Relaxed structures: Ca2AgZn2P3

One point defect at a time was put into Ca2AgZn2P3: P-on-Zn antisite; Ag vacancy; P-on-Ag antisite. The perfect cell has 48 atoms. Its lattice was held, and the atoms relaxed.

A neutral P-on-Zn antisite in Ca2AgZn2P3 (P63/mmc), 48-atom cell, spin-polarized, relaxed in r2SCAN:
{"group": "P31m", "cell": {"a": 7.21, "c": 21.261}, "sites": [["Ag", "1a", 0, 0, 0.2536], ["Ag", "2b", "1/3", "2/3", 0.2501], ["Ag", "3c", 0, 0.6659, 0.7503], ["Ca", "3c", 0, 0.3255, 0.6567], ["Ca", "3c", 0, 0.3309, 0.1563], ["Ca", "3c", 0, 0.3328, 0.8448], ["Ca", "3c", 0, 0.3341, 0.3439], ["P", "1a", 0, 0, 0.0735], ["P", "1a", 0, 0, 0.4182], ["P", "1a", 0, 0, 0.5661], ["P", "1a", 0, 0, 0.7553], ["P", "2b", "1/3", "2/3", 0.074], ["P", "2b", "1/3", "2/3", 0.4241], ["P", "2b", "1/3", "2/3", 0.7505], ["P", "3c", 0, 0.6547, 0.5723], ["P", "3c", 0, 0.666, 0.2468], ["P", "3c", 0, 0.6664, 0.9259], ["Zn", "1a", 0, 0, 0.9576], ["Zn", "2b", "1/3", "2/3", 0.5386], ["Zn", "2b", "1/3", "2/3", 0.958], ["Zn", "3c", 0, 0.666, 0.0428], ["Zn", "3c", 0, 0.6764, 0.4554]]}

A neutral P-on-Zn antisite in Ca2AgZn2P3 (P63/mmc), 48-atom cell, spin-polarized, relaxed in PBEsol:
{"group": "P31m", "cell": {"a": 7.148, "c": 20.999}, "sites": [["Ag", "1a", 0, 0, 0.254], ["Ag", "2b", "1/3", "2/3", 0.2505], ["Ag", "3c", 0, 0.6659, 0.7503], ["Ca", "3c", 0, 0.3262, 0.6565], ["Ca", "3c", 0, 0.3307, 0.1565], ["Ca", "3c", 0, 0.3329, 0.8449], ["Ca", "3c", 0, 0.3333, 0.344], ["P", "1a", 0, 0, 0.0741], ["P", "1a", 0, 0, 0.4195], ["P", "1a", 0, 0, 0.5641], ["P", "1a", 0, 0, 0.7539], ["P", "2b", "1/3", "2/3", 0.0747], ["P", "2b", "1/3", "2/3", 0.4236], ["P", "2b", "1/3", "2/3", 0.7503], ["P", "3c", 0, 0.6573, 0.5725], ["P", "3c", 0, 0.666, 0.247], ["P", "3c", 0, 0.6665, 0.9253], ["Zn", "1a", 0, 0, 0.9573], ["Zn", "2b", "1/3", "2/3", 0.5391], ["Zn", "2b", "1/3", "2/3", 0.9576], ["Zn", "3c", 0, 0.6659, 0.0434], ["Zn", "3c", 0, 0.6734, 0.4548]]}

A neutral Ag vacancy in Ca2AgZn2P3 (P63/mmc), 48-atom cell, spin-polarized, relaxed in r2SCAN:
{"group": "P-62m", "cell": {"a": 7.21, "c": 21.261}, "sites": [["Ag", "2c", "1/3", "2/3", 0], ["Ag", "3g", 0, 0.6667, 0.5], ["Ca", "6i", 0, 0.32, 0.0899], ["Ca", "6i", 0, 0.3336, 0.405], ["P", "1b", 0, 0, 0.5], ["P", "2d", "1/3", "2/3", 0.5], ["P", "2e", 0, 0, 0.176], ["P", "3f", 0, 0.6807, 0], ["P", "4h", "1/3", "2/3", 0.1738], ["P", "6i", 0, 0.6663, 0.3235], ["Zn", "2e", 0, 0, 0.2916], ["Zn", "4h", "1/3", "2/3", 0.2903], ["Zn", "6i", 0, 0.6641, 0.2054]]}

A neutral Ag vacancy in Ca2AgZn2P3 (P63/mmc), 48-atom cell, spin-polarized, relaxed in PBEsol:
{"group": "P-62m", "cell": {"a": 7.148, "c": 20.999}, "sites": [["Ag", "2c", "1/3", "2/3", 0], ["Ag", "3g", 0, 0.6667, 0.5], ["Ca", "6i", 0, 0.3203, 0.0901], ["Ca", "6i", 0, 0.3336, 0.4049], ["P", "1b", 0, 0, 0.5], ["P", "2d", "1/3", "2/3", 0.5], ["P", "2e", 0, 0, 0.1756], ["P", "3f", 0, 0.6823, 0], ["P", "4h", "1/3", "2/3", 0.1731], ["P", "6i", 0, 0.6662, 0.324], ["Zn", "2e", 0, 0, 0.2922], ["Zn", "4h", "1/3", "2/3", 0.2906], ["Zn", "6i", 0, 0.6641, 0.205]]}

A neutral P-on-Ag antisite in Ca2AgZn2P3 (P63/mmc), 48-atom cell, relaxed in r2SCAN:
{"group": "P-62m", "cell": {"a": 7.21, "c": 21.261}, "sites": [["Ag", "2c", "1/3", "2/3", 0], ["Ag", "3g", 0, 0.6667, 0.5], ["Ca", "6i", 0, 0.3153, 0.0946], ["Ca", "6i", 0, 0.3335, 0.4061], ["P", "1a", 0, 0, 0], ["P", "1b", 0, 0, 0.5], ["P", "2d", "1/3", "2/3", 0.5], ["P", "2e", 0, 0, 0.1802], ["P", "3f", 0, 0.6629, 0], ["P", "4h", "1/3", "2/3", 0.1751], ["P", "6i", 0, 0.6654, 0.3248], ["Zn", "2e", 0, 0, 0.2944], ["Zn", "4h", "1/3", "2/3", 0.2923], ["Zn", "6i", 0, 0.6623, 0.2077]]}

A neutral P-on-Ag antisite in Ca2AgZn2P3 (P63/mmc), 48-atom cell, relaxed in PBEsol:
{"group": "P-62m", "cell": {"a": 7.148, "c": 20.999}, "sites": [["Ag", "2c", "1/3", "2/3", 0], ["Ag", "3g", 0, 0.6666, 0.5], ["Ca", "6i", 0, 0.3159, 0.0949], ["Ca", "6i", 0, 0.3334, 0.4057], ["P", "1a", 0, 0, 0], ["P", "1b", 0, 0, 0.5], ["P", "2d", "1/3", "2/3", 0.5], ["P", "2e", 0, 0, 0.1796], ["P", "3f", 0, 0.6649, 0], ["P", "4h", "1/3", "2/3", 0.1743], ["P", "6i", 0, 0.6654, 0.3252], ["Zn", "2e", 0, 0, 0.2949], ["Zn", "4h", "1/3", "2/3", 0.2926], ["Zn", "6i", 0, 0.6623, 0.2071]]}
